Relaxed crystal structures

Sr3Fe2MoO9 (P21/c), relaxed in r2SCAN+U:
{"group": "P2_1/c", "cell": {"a": 6.851, "b": 5.551, "c": 9.679, "beta": 90.52}, "sites": [["Sr", "2b", 0.5, 0, 0], ["Sr", "4e", 0.1793, -0.003, 0.3337], ["Mo", "2a", 0, 0, 0], ["Fe", "4e", 0.3477, 0.0024, 0.6666], ["O", "4e", 0.159, 0.0017, 0.8381], ["O", "4e", 0.1788, 0.7845, 0.0891], ["O", "4e", 0.1408, 0.2704, 0.0722], ["O", "2d", 0.5, 0, 0.5], ["O", "4e", 0.5168, 0.7775, 0.7602]]}

Sr3Fe2MoO9 (P-3c1), relaxed in r2SCAN+U:
{"group": "P-3c1", "cell": {"a": 5.579, "c": 13.645}, "sites": [["Sr", "2a", 0, 0, 0.25], ["Sr", "4d", "1/3", "2/3", 0.4107], ["Mo", "2b", 0, 0, 0], ["Fe", "4d", "1/3", "2/3", 0.1741], ["O", "6f", 0.5397, 0, 0.25], ["O", "12g", 0.1264, 0.323, 0.08]]}
